Relaxed surfaces of NaCeMo2O8 (I-4)

Miller indices refer to the conventional cell with roughly a = 5.4 Å, c = 11.6 Å. A slab's termination, or an adsorbate's site, needn't be the most stable one. Unless it was free, the lattice is the bulk crystal's, which may come from another functional.

A (112) slab (4 Ce, 8 Mo, 4 Na and 32 O atoms), relaxed in r2SCAN+U with the first 22 atoms held:
48
Lattice="6.8816 0 0 0 7.5141 0 0 0 28.5092" pbc="T T F"
O 5.61 4.169 11.882
O 0.932 5.97 11.966
O 5.245 7.102 12.443
Na 2.779 0 12.679
Ce 6.22 1.879 12.679
Mo 2.779 3.757 12.679
Mo 6.22 5.636 12.679
O 3.805 2.329 12.932
O 1.164 3.409 13.331
O 3.425 5.185 13.515
O 0.672 0.348 14.085
O 6.212 5.301 14.424
O 3.559 0.412 15.029
O 5.762 2.213 15.114
O 3.194 3.345 15.591
Mo 0.728 0 15.826
Mo 4.169 1.879 15.826
Na 0.728 3.757 15.826
Ce 4.169 5.636 15.826
O 1.754 6.086 16.079
O 5.995 7.166 16.478
O 1.374 1.428 16.662
O 4.759 0.174 7.85
O 0.958 0.44 8.715
O 3.164 2.172 9.065
O 0.614 3.434 9.086
Mo 1.513 1.928 9.526
Mo 4.869 7.493 9.526
Ce 1.33 5.735 9.64
Na 5.009 3.589 9.655
O 5.913 6.021 9.759
O 3.264 6.966 10.159
O 5.573 1.422 10.357
O 2.726 4.15 10.949
O 1.385 1.593 11.285
O 5.463 4.062 17.229
O 4.142 1.511 17.563
O 1.51 4.194 18.232
O 3.732 6.093 18.245
Ce 2.036 2.013 18.85
O 1.211 7.234 18.884
Na 5.725 7.339 18.878
Mo 5.534 3.683 18.988
Mo 2.164 5.705 19.019
O 6.613 2.272 19.323
O 3.926 3.264 19.633
O 6.112 5.087 19.805
O 2.421 5.47 20.675

A (100) slab (4 Ce, 8 Mo, 4 Na and 32 O atoms, net moment 4 μB), relaxed in r2SCAN+U:
48
Lattice="5.3132 0 0 0 11.5311 0 0 0 26.0975" pbc="T T F"
O 3.342 1.106 7.942
O 0.757 1.458 8.114
O 4.442 3.878 8.168
O 1.499 10.311 8.218
Mo 2.486 0.101 9.006
Mo 0.058 2.731 9.079
Na 2.817 5.341 9.129
Ce 0.006 8.964 9.275
O 3.851 10.586 9.686
O 1.441 3.676 9.786
O 0.706 6.793 10.214
O 3.364 7.793 10.252
O 1.862 0.905 10.495
O 4.46 2.059 10.5
O 4.061 4.812 10.97
O 1.324 9.665 11.009
Mo 0.033 5.841 11.59
Ce 2.628 2.856 11.699
Mo 2.677 8.679 11.653
Na 5.254 0.126 11.797
O 1.271 4.854 12.373
O 3.948 9.626 12.418
O 4.565 6.887 12.79
O 1.894 7.684 12.877
O 0.762 1.918 13.22
O 3.404 1.122 13.308
O 4.022 3.861 13.679
O 1.386 10.619 13.724
Na 2.716 5.891 14.3
Mo 5.292 2.913 14.445
Ce 0.029 8.621 14.399
Mo 2.623 0.075 14.508
O 1.332 3.899 15.089
O 3.909 10.577 15.128
O 0.795 6.67 15.602
O 3.51 7.825 15.597
O 4.606 2.028 15.846
O 1.951 1.027 15.884
O 1.216 9.441 16.311
O 4.119 4.82 16.411
Ce 2.65 3.198 16.822
Mo 2.599 8.497 17.018
Na 5.153 11.106 16.968
Mo 0.171 5.867 17.091
O 1.158 4.546 17.879
O 3.528 9.644 17.929
O 1.9 7.224 17.984
O 4.628 6.872 18.155

A (001) slab (2 Ce, 4 Mo, 2 Na and 16 O atoms, net moment 2 μB), relaxed in r2SCAN+U with the first 8 atoms held:
24
Lattice="5.3132 0 0 0 5.3132 0 0 0 26.1715" pbc="T T F"
Mo 0 0 11.619
Na 2.657 2.657 11.619
O 4.057 0.764 12.616
O 1.256 4.55 12.616
O 1.274 1.856 13.556
O 4.039 3.457 13.556
Ce 2.657 0 14.501
Mo 0 2.657 14.501
O 1.463 0.894 7.79
O 3.851 4.419 7.79
Mo 2.657 0 8.757
Ce 0 2.657 8.847
O 3.558 1.327 9.598
O 1.756 3.986 9.598
O 0.817 1.236 10.608
O 4.496 4.077 10.608
O 4.452 1.367 15.372
O 0.861 3.947 15.372
O 1.787 1.362 16.199
O 3.526 3.951 16.199
Mo 2.657 2.657 17.193
Na 0 0 17.346
O 3.799 1.843 18.184
O 1.514 3.47 18.184
